Relaxed structures from a DFT study of S at the coincidence interface of Cu(001) with TiN(001)

They can include metastable forms and reference structures, such as a clean host or a free molecule. Learned potentials proposed many of the starting structures, and made any amorphous part.

A periodic cell (Cu105N36STi36), relaxed in r2SCAN with the first 31 atoms held:
178
Lattice="-7.5849 5.0566 0 -5.0566 -7.5849 0 3.7924 -2.5283 23.6599" pbc="T T T"
Ti -2.956 -7.203 19.231
Ti -5.434 -5.484 19.231
N -3.381 -5.057 19.236
Ti -1.305 -4.626 19.229
Ti -8.009 -3.838 19.235
Ti -3.754 -2.96 19.229
N -1.678 -2.529 19.236
Ti 0.374 -2.102 19.231
N 2.525 -1.682 19.234
Ti -2.104 -0.383 19.231
N -0.001 -0.001 19.191
Ti -4.635 1.309 19.235
N -2.529 1.681 19.234
N -0.866 -6.723 19.313
N 0.861 -4.191 19.315
N -5.921 -3.395 19.315
Ti -6.322 -1.265 19.269
N -4.193 -0.863 19.313
Cu -1.182 -6.408 21.412
Cu 1.172 -3.877 21.412
Cu -6.232 -3.709 21.412
Cu -3.877 -1.178 21.412
Cu -6.346 -6.317 21.674
Cu -3.788 -6.297 21.678
Cu -1.272 -1.289 21.678
Cu 1.286 -1.269 21.674
Cu -1.25 -8.886 21.751
Cu -3.756 -3.778 21.751
Cu -1.303 -3.808 21.751
Cu -3.809 1.3 21.751
Cu -6.322 -1.265 21.855
Cu -5.066 -6.333 1.511
Cu -10.118 -3.799 1.506
Cu -7.586 -3.789 1.508
Cu -5.051 -3.808 1.534
Cu -2.527 -3.796 1.527
Cu -10.097 -1.264 1.529
Cu -7.578 -1.282 1.524
Cu -5.06 -1.256 1.526
Cu -2.541 -1.274 1.531
Cu -7.589 1.272 1.536
Cu -5.053 1.253 1.511
Cu -2.522 1.262 1.505
Cu -7.574 3.795 1.512
Cu -6.321 -5.07 3.281
Cu -3.789 -5.082 3.29
Cu -11.376 -2.531 3.294
Cu -8.851 -2.541 3.296
Cu -6.317 -2.536 3.31
Cu -3.801 -2.533 3.3
Cu -1.264 -2.515 3.296
Cu -8.836 -0.009 3.298
Cu -6.319 -0.008 3.309
Cu -3.784 0 3.297
Cu -1.261 -0.009 3.296
Cu -6.315 2.53 3.284
Cu -3.789 2.522 3.259
Cu -7.601 -3.846 5.043
Cu -5.048 -3.847 5.049
Cu -2.528 -3.803 5.034
Cu -7.587 1.296 5.045
Cu -5.028 1.298 5.038
Cu -5.063 -6.335 5.081
Cu -10.106 -3.811 5.061
Cu -10.116 -1.279 5.074
Cu -7.599 -1.281 5.082
Cu -5.038 -1.268 5.083
Cu -2.522 -1.26 5.076
Cu 0.016 -1.262 5.082
Cu -2.522 1.271 5.065
Cu -6.319 -2.648 6.735
Cu -6.315 0.093 6.732
Cu -3.762 -7.605 6.848
Cu -8.847 -2.619 6.841
Cu -3.755 -2.597 6.805
Cu -1.255 -2.527 6.848
Cu -8.886 0.044 6.805
Cu -3.787 0.079 6.838
Cu -6.358 -5.097 6.915
Cu -3.803 -5.085 6.874
Cu -1.28 0.012 6.851
Cu -6.254 2.536 6.884
Cu -8.835 -5.062 6.954
Cu -5.133 -1.344 8.311
Cu -7.499 -1.21 8.314
Cu -2.442 -6.4 8.534
Cu 0.074 -1.311 8.525
Cu -2.614 -1.195 8.521
Cu -5.117 -6.328 8.613
Cu -4.969 -3.833 8.699
Cu -2.518 -3.78 8.706
Cu -7.474 -3.737 8.712
Cu -5.144 1.198 8.701
Cu -7.663 1.27 8.678
Cu -9.927 -3.886 8.964
Cu -2.687 1.366 8.983
Cu -3.601 -5.307 10.264
Cu -1.413 -2.242 10.265
Cu -8.421 -1.724 10.305
Cu -4.215 -0.793 10.293
Cu -6.104 -2.482 10.362
Cu -6.527 -0.04 10.362
S -0.013 -0.125 10.452
Cu -6.062 -5.029 10.643
Cu -6.527 2.512 10.567
Cu -2.889 -7.574 11.041
Cu -1.332 -4.522 10.993
Cu -8.241 -3.971 11.048
Cu -3.697 -3.033 10.992
Cu -2.182 0.027 11.052
Cu -4.394 1.446 11.05
N -2.966 -7.173 13.025
N -5.486 -5.477 12.955
Ti -3.397 -5.066 13.002
N -1.265 -4.634 12.993
N -8.015 -3.795 13.034
Ti -5.9 -3.359 12.989
N -3.794 -2.948 12.993
Ti -1.664 -2.517 13.011
N 0.423 -2.107 12.987
Ti -8.37 -1.676 12.975
N -6.322 -1.262 13.033
Ti -4.275 -0.845 12.975
N -2.098 -0.412 13.033
Ti -0.004 0.001 13.014
Ti -6.743 0.845 12.987
N -4.632 1.271 13.036
Ti -7.557 -5.851 13.065
Ti -5.094 3.328 13.065
N -3.371 -5.054 15.034
N -1.691 -2.531 15.037
N -0.003 0.001 15.046
Ti -2.94 -7.16 15.088
N -7.583 -5.892 15.067
Ti -5.467 -5.471 15.089
Ti -1.268 -4.648 15.078
Ti -8.008 -3.771 15.097
N -5.898 -3.367 15.054
Ti -3.795 -2.936 15.079
Ti 0.407 -2.111 15.098
N -8.427 -1.683 15.051
Ti -6.322 -1.263 15.116
N -4.22 -0.844 15.052
Ti -2.124 -0.422 15.089
N -6.748 0.841 15.056
Ti -4.64 1.247 15.1
N -5.063 3.367 15.066
N -2.946 -7.164 17.195
Ti -0.832 -6.738 17.196
Ti -7.577 -5.898 17.161
N -5.476 -5.473 17.2
Ti -3.375 -5.06 17.156
N -1.267 -4.636 17.195
Ti 0.839 -4.221 17.192
N -8.005 -3.788 17.207
Ti -5.899 -3.365 17.189
N -3.795 -2.948 17.196
Ti -1.687 -2.525 17.158
N 0.415 -2.111 17.203
Ti 2.517 -1.688 17.162
N -6.323 -1.264 17.237
Ti -4.23 -0.845 17.197
N -2.114 -0.42 17.196
Ti -0.001 0 17.156
N -4.64 1.261 17.208
Cu -2.512 -7.561 23.377
Cu 0.004 -7.612 23.416
Cu -2.504 -5.09 23.421
Cu -0.028 -5.062 23.418
Cu -7.549 -5.035 23.413
Cu -5.079 -5.043 23.379
Cu 2.491 -2.557 23.413
Cu -5.029 -2.527 23.418
Cu -2.552 -2.5 23.423
Cu 0.022 -2.546 23.379
Cu -5.061 0.021 23.416
Cu -2.546 -0.029 23.378
Cu -0.001 -0.003 23.405

A periodic cell (Cu105N36STi36), relaxed in r2SCAN with the first 31 atoms held:
178
Lattice="-7.5849 5.0566 0 -5.0566 -7.5849 0 3.7924 -2.5283 23.6599" pbc="T T T"
Ti -2.956 -7.203 19.231
Ti -5.434 -5.484 19.231
N -3.381 -5.057 19.236
Ti -1.305 -4.626 19.229
Ti -8.009 -3.838 19.235
Ti -3.754 -2.96 19.229
N -1.678 -2.529 19.236
Ti 0.374 -2.102 19.231
N 2.525 -1.682 19.234
Ti -2.104 -0.383 19.231
N -0.001 -0.001 19.191
Ti -4.635 1.309 19.235
N -2.529 1.681 19.234
N -0.866 -6.723 19.313
N 0.861 -4.191 19.315
N -5.921 -3.395 19.315
Ti -6.322 -1.265 19.269
N -4.193 -0.863 19.313
Cu -1.182 -6.408 21.412
Cu 1.172 -3.877 21.412
Cu -6.232 -3.709 21.412
Cu -3.877 -1.178 21.412
Cu -6.346 -6.317 21.674
Cu -3.788 -6.297 21.678
Cu -1.272 -1.289 21.678
Cu 1.286 -1.269 21.674
Cu -1.25 -8.886 21.751
Cu -3.756 -3.778 21.751
Cu -1.303 -3.808 21.751
Cu -3.809 1.3 21.751
Cu -6.322 -1.265 21.855
Cu -5.056 -6.313 1.509
Cu -10.107 -3.78 1.505
Cu -7.576 -3.769 1.504
Cu -5.04 -3.787 1.525
Cu -2.518 -3.777 1.52
Cu -7.567 -1.26 1.518
Cu -2.53 -1.254 1.522
Cu -10.089 -1.241 1.523
Cu -5.052 -1.234 1.515
Cu -7.578 1.291 1.53
Cu -5.042 1.276 1.507
Cu -2.513 1.285 1.502
Cu -7.564 3.817 1.509
Cu -8.827 -5.027 3.263
Cu -6.306 -5.034 3.278
Cu -3.778 -5.048 3.284
Cu -11.358 -2.502 3.288
Cu -8.834 -2.508 3.285
Cu -6.3 -2.503 3.296
Cu -3.787 -2.501 3.285
Cu -1.248 -2.487 3.283
Cu -8.821 0.02 3.29
Cu -6.304 0.024 3.3
Cu -3.77 0.029 3.281
Cu -1.249 0.024 3.289
Cu -6.303 2.556 3.28
Cu -10.079 -3.773 5.047
Cu -7.572 -3.775 5.043
Cu -5.029 -3.779 5.043
Cu -2.514 -3.754 5.017
Cu -7.57 1.316 5.043
Cu -5.005 1.319 5.027
Cu -5.042 -6.292 5.07
Cu -10.084 -1.237 5.054
Cu -7.56 -1.242 5.076
Cu -5.016 -1.228 5.068
Cu -2.518 -1.224 5.058
Cu 0.024 -1.228 5.065
Cu -2.514 1.311 5.05
Cu -3.722 -7.565 6.813
Cu -6.345 -5.016 6.837
Cu -3.751 -5.004 6.815
Cu -8.822 -2.552 6.83
Cu -6.257 -2.558 6.79
Cu -3.736 -2.513 6.846
Cu -1.268 -2.502 6.822
Cu -1.28 0.049 6.818
Cu -8.858 0.077 6.799
Cu -6.263 0.118 6.757
Cu -6.252 2.571 6.812
Cu -8.82 -5.005 6.928
Cu -3.757 0.107 6.855
Cu -7.482 -1.161 8.323
Cu -5.058 -6.277 8.44
Cu 0.078 -1.27 8.442
Cu -2.445 -6.332 8.547
Cu -5.061 -1.236 8.451
Cu -2.503 -1.144 8.595
Cu -7.626 1.329 8.633
Cu -5.107 1.389 8.649
Cu -4.98 -3.833 8.657
Cu -2.506 -3.764 8.723
Cu -7.509 -3.71 8.685
Cu -9.989 -3.724 8.929
Cu -2.539 1.376 8.855
Cu -3.719 -5.355 10.258
Cu -1.247 -2.254 10.279
Cu -8.386 -1.746 10.296
Cu -6.552 0.065 10.329
Cu -6.136 -2.618 10.379
Cu -0.051 0.008 10.36
Cu -6.434 2.731 10.54
Cu -6.122 -5.24 10.614
S -4.425 -0.91 10.564
Cu -1.397 -4.568 10.97
Cu -8.231 -4.001 11.037
Cu -3.593 -3.07 10.963
Cu -2.301 -0.076 10.984
Cu -4.395 1.444 11.006
Cu -2.871 -7.528 11.081
N -2.964 -7.188 13.022
N -5.502 -5.479 12.987
Ti -3.419 -5.085 12.978
N -1.269 -4.651 12.986
N -8.021 -3.818 13.031
Ti -5.912 -3.399 13.029
N -3.809 -2.967 13.006
Ti -1.657 -2.532 13.011
N 0.417 -2.142 13.004
Ti -8.368 -1.691 12.969
N -2.132 -0.435 13.001
Ti -0.024 -0.025 12.958
Ti -6.76 0.842 13.017
N -4.646 1.238 13.033
Ti -5.102 3.313 13.041
Ti -7.557 -5.883 13.059
N -6.329 -1.283 13.056
Ti -4.268 -0.86 13.053
N -3.378 -5.072 15.026
N -1.696 -2.542 15.038
N -0.011 -0.013 15.022
Ti -2.955 -7.177 15.07
Ti -5.473 -5.494 15.095
Ti -1.279 -4.662 15.08
Ti -8.021 -3.788 15.097
N -5.908 -3.384 15.067
Ti -3.796 -2.962 15.095
Ti 0.404 -2.114 15.1
N -8.436 -1.696 15.051
Ti -6.333 -1.279 15.125
N -4.227 -0.857 15.091
Ti -2.121 -0.435 15.09
N -6.756 0.828 15.062
Ti -4.646 1.245 15.112
N -2.534 1.676 15.065
N -5.069 3.356 15.057
N -2.951 -7.17 17.19
Ti -0.84 -6.746 17.199
N -5.477 -5.483 17.2
Ti -3.375 -5.068 17.159
N -1.27 -4.643 17.197
Ti 0.834 -4.223 17.19
N -8.01 -3.794 17.208
Ti -5.902 -3.375 17.187
N -3.796 -2.958 17.204
Ti -1.691 -2.532 17.156
N 0.411 -2.113 17.202
Ti 2.515 -1.691 17.163
N -6.329 -1.269 17.244
Ti -4.228 -0.852 17.186
N -2.112 -0.425 17.198
Ti -0.004 -0.006 17.165
N -4.642 1.258 17.215
Ti -2.526 1.682 17.16
Cu -5.053 -7.576 23.402
Cu -2.508 -7.553 23.376
Cu 0.006 -7.603 23.413
Cu -2.5 -5.081 23.416
Cu -0.02 -5.05 23.413
Cu -7.543 -5.024 23.411
Cu -5.076 -5.034 23.378
Cu -5.023 -2.516 23.414
Cu -2.548 -2.488 23.416
Cu 0.027 -2.536 23.375
Cu 2.497 -2.545 23.413
Cu -5.055 0.031 23.414
Cu -2.541 -0.018 23.378

A periodic cell (Cu105N36Ti36), relaxed in r2SCAN with the first 31 atoms held:
177
Lattice="-7.5849 5.0566 0 -5.0566 -7.5849 0 3.7924 -2.5283 23.6599" pbc="T T T"
Ti -2.956 -7.203 19.231
Ti -5.434 -5.484 19.231
N -3.381 -5.057 19.236
Ti -1.305 -4.626 19.229
Ti -8.009 -3.838 19.235
Ti -3.754 -2.96 19.229
N -1.678 -2.529 19.236
Ti 0.374 -2.102 19.231
N 2.525 -1.682 19.234
Ti -2.104 -0.383 19.231
N -0.001 -0.001 19.191
Ti -4.635 1.309 19.235
N -2.529 1.681 19.234
N -0.866 -6.723 19.313
N 0.861 -4.191 19.315
N -5.921 -3.395 19.315
Ti -6.322 -1.265 19.269
N -4.193 -0.863 19.313
Cu -1.182 -6.408 21.412
Cu 1.172 -3.877 21.412
Cu -6.232 -3.709 21.412
Cu -3.877 -1.178 21.412
Cu -6.346 -6.317 21.674
Cu -3.788 -6.297 21.678
Cu -1.272 -1.289 21.678
Cu 1.286 -1.269 21.674
Cu -1.25 -8.886 21.751
Cu -3.756 -3.778 21.751
Cu -1.303 -3.808 21.751
Cu -3.809 1.3 21.751
Cu -6.322 -1.265 21.855
Cu -10.066 -3.766 1.549
Cu -7.537 -3.758 1.543
Cu -5.001 1.291 1.542
Cu -2.471 1.301 1.541
Cu -5.013 -6.298 1.558
Cu -4.999 -3.776 1.563
Cu -2.475 -3.765 1.558
Cu -10.049 -1.228 1.566
Cu -7.532 -1.247 1.556
Cu -5.008 -1.223 1.551
Cu -2.484 -1.242 1.562
Cu -7.538 1.304 1.568
Cu -7.521 3.829 1.553
Cu -8.767 -5.012 3.327
Cu -6.248 -5.014 3.341
Cu -6.24 -2.484 3.344
Cu -3.72 -2.481 3.339
Cu -1.186 -2.472 3.349
Cu -6.241 0.04 3.348
Cu -3.708 0.05 3.332
Cu -6.24 2.568 3.341
Cu -3.713 -5.018 3.354
Cu -11.295 -2.48 3.353
Cu -8.772 -2.49 3.351
Cu -8.761 0.043 3.354
Cu -1.193 0.043 3.352
Cu -4.967 -6.254 5.137
Cu -9.999 -3.757 5.127
Cu -7.487 -3.751 5.127
Cu -4.956 -3.728 5.121
Cu -2.431 -3.711 5.116
Cu -9.998 -1.204 5.139
Cu -7.466 -1.223 5.15
Cu -4.929 -1.198 5.131
Cu -2.443 -1.195 5.146
Cu 0.105 -1.208 5.131
Cu -7.477 1.324 5.127
Cu -4.93 1.325 5.114
Cu -2.445 1.33 5.141
Cu -3.64 -7.531 6.876
Cu -6.259 -4.976 6.926
Cu -3.681 -4.928 6.887
Cu -8.7 -2.527 6.919
Cu -6.124 -2.487 6.907
Cu -1.152 -2.459 6.913
Cu -8.728 0.089 6.89
Cu -6.133 0.095 6.882
Cu -1.168 0.087 6.896
Cu -6.164 2.576 6.906
Cu -8.736 -5.011 7.018
Cu -3.666 -2.412 6.981
Cu -3.669 0.112 7.002
Cu -4.967 -6.201 8.532
Cu -7.303 -1.17 8.485
Cu -2.38 -6.27 8.559
Cu 0.239 -1.218 8.574
Cu -7.411 -3.731 8.748
Cu -2.324 -1.084 8.683
Cu -7.526 1.327 8.721
Cu -4.909 -3.705 8.773
Cu -2.424 -3.702 8.756
Cu -5.026 1.353 8.77
Cu -9.896 -3.714 8.937
Cu -4.725 -1.129 9.026
Cu -2.523 1.377 9.193
Cu -3.608 -5.235 10.273
Cu -1.183 -2.304 10.337
Cu -8.494 -1.868 10.303
Cu -6.482 -0.006 10.438
Cu -0.442 0.091 10.378
Cu -6.176 -2.501 10.464
Cu -6.362 2.702 10.576
Cu -5.943 -5.062 10.768
Cu -3.689 -2.845 10.909
Cu -3.1 -7.52 10.989
Cu -1.333 -4.619 10.974
Cu -8.271 -4.139 11.009
Cu -2.659 -0.46 11.027
Cu -4.447 1.235 11.079
N -5.537 -5.487 12.938
N -3.002 -7.202 12.977
Ti -3.439 -5.081 12.956
N -1.302 -4.658 12.974
N -8.066 -3.829 13.002
Ti -5.942 -3.386 12.999
N -3.84 -2.97 12.964
Ti -1.714 -2.535 12.979
N 0.388 -2.145 12.993
Ti -8.416 -1.71 12.958
N -6.362 -1.291 13.007
Ti -4.351 -0.892 13.019
N -2.158 -0.439 12.992
Ti -0.039 -0.059 12.963
Ti -6.789 0.848 12.992
N -4.678 1.228 13.036
Ti -2.525 1.647 13.009
Ti -5.115 3.327 13.027
N -3.403 -5.078 15.011
N -1.723 -2.549 15.026
N -8.461 -1.704 15.038
N -0.03 -0.019 15.015
N -2.556 1.666 15.039
N -5.089 3.35 15.046
Ti -2.974 -7.176 15.055
Ti -5.502 -5.497 15.069
Ti -1.303 -4.662 15.061
Ti -8.037 -3.807 15.073
N -5.931 -3.391 15.053
Ti -3.821 -2.97 15.068
Ti 0.38 -2.129 15.09
Ti -6.37 -1.283 15.111
N -4.253 -0.866 15.057
Ti -2.145 -0.443 15.064
N -6.778 0.822 15.055
Ti -4.663 1.238 15.082
N -2.961 -7.172 17.18
Ti -0.847 -6.748 17.189
N -5.487 -5.486 17.185
Ti -3.388 -5.071 17.154
N -1.281 -4.646 17.186
Ti 0.823 -4.226 17.186
N -8.019 -3.799 17.196
Ti -5.915 -3.377 17.181
N -3.808 -2.959 17.19
Ti -1.701 -2.532 17.157
N 0.403 -2.116 17.195
Ti 2.506 -1.692 17.16
N -6.338 -1.272 17.233
Ti -4.241 -0.857 17.186
N -2.126 -0.429 17.186
Ti -0.014 -0.011 17.156
N -4.652 1.253 17.202
Ti -2.53 1.677 17.157
Cu -5.032 -7.569 23.422
Cu 0.027 -7.6 23.436
Cu -2.487 -7.546 23.394
Cu -2.481 -5.075 23.436
Cu -7.524 -5.017 23.43
Cu -5.057 -5.029 23.4
Cu 0.003 -5.042 23.434
Cu -5.002 -2.506 23.432
Cu -2.526 -2.486 23.44
Cu 0.048 -2.529 23.394
Cu 2.524 -2.534 23.44
Cu -5.034 0.036 23.433
Cu -2.519 -0.008 23.4

A periodic cell (Cu104N36STi36), relaxed in r2SCAN with the first 31 atoms held:
177
Lattice="-7.5849 5.0566 0 -5.0566 -7.5849 0 3.7924 -2.5283 23.6599" pbc="T T T"
Ti -2.956 -7.203 19.231
Ti -5.434 -5.484 19.231
N -3.381 -5.057 19.236
Ti -1.305 -4.626 19.229
Ti -8.009 -3.838 19.235
Ti -3.754 -2.96 19.229
N -1.678 -2.529 19.236
Ti 0.374 -2.102 19.231
N 2.525 -1.682 19.234
Ti -2.104 -0.383 19.231
N -0.001 -0.001 19.191
Ti -4.635 1.309 19.235
N -2.529 1.681 19.234
N -0.866 -6.723 19.313
N 0.861 -4.191 19.315
N -5.921 -3.395 19.315
Ti -6.322 -1.265 19.269
N -4.193 -0.863 19.313
Cu -1.182 -6.408 21.412
Cu 1.172 -3.877 21.412
Cu -6.232 -3.709 21.412
Cu -3.877 -1.178 21.412
Cu -6.346 -6.317 21.674
Cu -3.788 -6.297 21.678
Cu -1.272 -1.289 21.678
Cu 1.286 -1.269 21.674
Cu -1.25 -8.886 21.751
Cu -3.756 -3.778 21.751
Cu -1.303 -3.808 21.751
Cu -3.809 1.3 21.751
Cu -6.322 -1.265 21.855
Cu -5.06 -6.382 1.539
Cu -10.103 -3.858 1.53
Cu -7.579 -3.852 1.532
Cu -2.519 -3.85 1.55
Cu -7.573 -1.34 1.539
Cu -5.045 -1.315 1.546
Cu -5.038 1.2 1.532
Cu -2.517 1.209 1.539
Cu -7.567 3.74 1.542
Cu -5.039 -3.865 1.556
Cu -10.092 -1.314 1.554
Cu -2.529 -1.329 1.558
Cu -7.581 1.217 1.553
Cu -6.315 -5.143 3.329
Cu -3.776 -5.148 3.339
Cu -11.354 -2.609 3.314
Cu -8.837 -2.627 3.327
Cu -6.306 -2.624 3.324
Cu -3.779 -2.616 3.341
Cu -1.247 -2.611 3.34
Cu -8.825 -0.089 3.332
Cu -6.306 -0.091 3.315
Cu -3.774 -0.08 3.34
Cu -1.253 -0.089 3.332
Cu -6.298 2.441 3.313
Cu -3.776 2.44 3.328
Cu -5.037 -6.437 5.095
Cu -10.103 -3.923 5.111
Cu -7.576 -3.914 5.124
Cu -5.057 -3.912 5.111
Cu -2.497 -3.917 5.117
Cu -10.083 -1.394 5.113
Cu -7.553 -1.391 5.099
Cu -5.053 -1.376 5.106
Cu -2.506 -1.369 5.12
Cu 0.048 -1.368 5.095
Cu -7.532 1.149 5.099
Cu -5.049 1.153 5.104
Cu -2.511 1.165 5.13
Cu -3.81 -2.682 6.846
Cu -1.16 -2.648 6.832
Cu -3.76 -7.769 6.923
Cu -6.292 -5.178 6.923
Cu -3.771 -5.245 6.87
Cu -8.846 -2.683 6.881
Cu -6.326 -2.661 6.938
Cu -8.743 -0.155 6.871
Cu -6.295 -0.14 6.927
Cu -3.806 -0.13 6.875
Cu -1.2 -0.099 6.88
Cu -3.835 2.368 6.926
Cu -6.284 2.371 6.981
Cu -2.407 -3.935 8.433
Cu -2.515 -1.416 8.482
Cu -2.438 -6.528 8.604
Cu -7.716 -3.921 8.586
Cu -4.964 -6.473 8.749
Cu -4.936 -3.998 8.714
Cu -5.048 -1.551 8.744
Cu -0.018 -1.402 8.71
Cu -5.061 0.968 8.743
Cu -2.473 1.042 8.667
Cu -7.521 -1.313 8.787
Cu -7.483 1.18 8.926
Cu -10.241 -4.056 9.024
Cu -3.291 -5.05 10.257
Cu -1.699 -2.671 10.294
Cu -6.439 -3.072 10.372
Cu -8.816 -2.446 10.443
Cu -3.642 -0.495 10.36
S -7.748 -5.269 10.498
Cu -1.155 -0.271 10.51
Cu -3.681 -7.427 10.676
Cu -0.959 -4.937 10.91
Cu -6.139 -0.736 10.882
Cu -5.488 -5.419 11.023
Cu -4.082 -2.853 10.964
Cu 0.601 -2.197 10.985
Cu -4.88 1.511 11.069
N -1.262 -4.619 12.949
Ti -1.714 -2.456 12.932
Ti -5.093 -7.557 13.014
N -2.977 -7.128 12.976
Ti -7.606 -5.827 12.998
N -5.5 -5.428 13.028
Ti -3.351 -5.056 12.963
Ti -10.104 -4.101 13.024
N -8.018 -3.735 13.037
Ti -5.923 -3.298 13.044
N -3.811 -2.897 12.972
N 0.412 -2.076 12.989
Ti -8.395 -1.677 13.002
N -6.314 -1.203 12.992
Ti -4.215 -0.788 13.009
N -2.112 -0.361 12.959
Ti -6.774 0.879 13.027
N -4.633 1.334 13.034
N -5.068 -7.555 15.035
N -7.592 -5.861 15.048
N -3.375 -5.025 15.018
N -10.126 -4.174 15.04
N -1.697 -2.498 15.01
Ti -2.955 -7.122 15.082
Ti -5.48 -5.442 15.086
Ti -1.278 -4.605 15.07
Ti -8.007 -3.756 15.109
N -5.899 -3.332 15.066
Ti -3.784 -2.922 15.07
Ti 0.396 -2.084 15.067
N -8.431 -1.651 15.058
Ti -6.319 -1.22 15.107
N -4.22 -0.808 15.056
Ti -2.125 -0.387 15.078
N -6.752 0.875 15.057
Ti -4.644 1.305 15.089
Ti -2.534 -9.251 17.158
Ti -5.066 -7.573 17.154
N -2.953 -7.15 17.194
Ti -0.84 -6.724 17.188
Ti -7.586 -5.886 17.159
N -5.475 -5.461 17.193
Ti -3.364 -5.048 17.155
N -1.267 -4.62 17.19
Ti 0.833 -4.207 17.181
N -8.008 -3.774 17.217
Ti -5.904 -3.35 17.184
N -3.798 -2.935 17.192
Ti -1.696 -2.509 17.158
N 0.412 -2.094 17.186
N -6.322 -1.248 17.23
Ti -4.217 -0.828 17.183
N -2.114 -0.406 17.195
N -4.645 1.278 17.203
Cu -2.511 -7.591 23.393
Cu 0.012 -7.641 23.426
Cu -7.55 -5.065 23.432
Cu -5.076 -5.072 23.392
Cu -2.498 -5.12 23.427
Cu -0.024 -5.091 23.429
Cu -5.03 -2.554 23.428
Cu 0.029 -2.573 23.39
Cu 2.494 -2.581 23.425
Cu -2.544 -2.529 23.438
Cu -2.541 -0.053 23.389
Cu -5.052 -0.006 23.432
Cu 0.005 -0.032 23.415
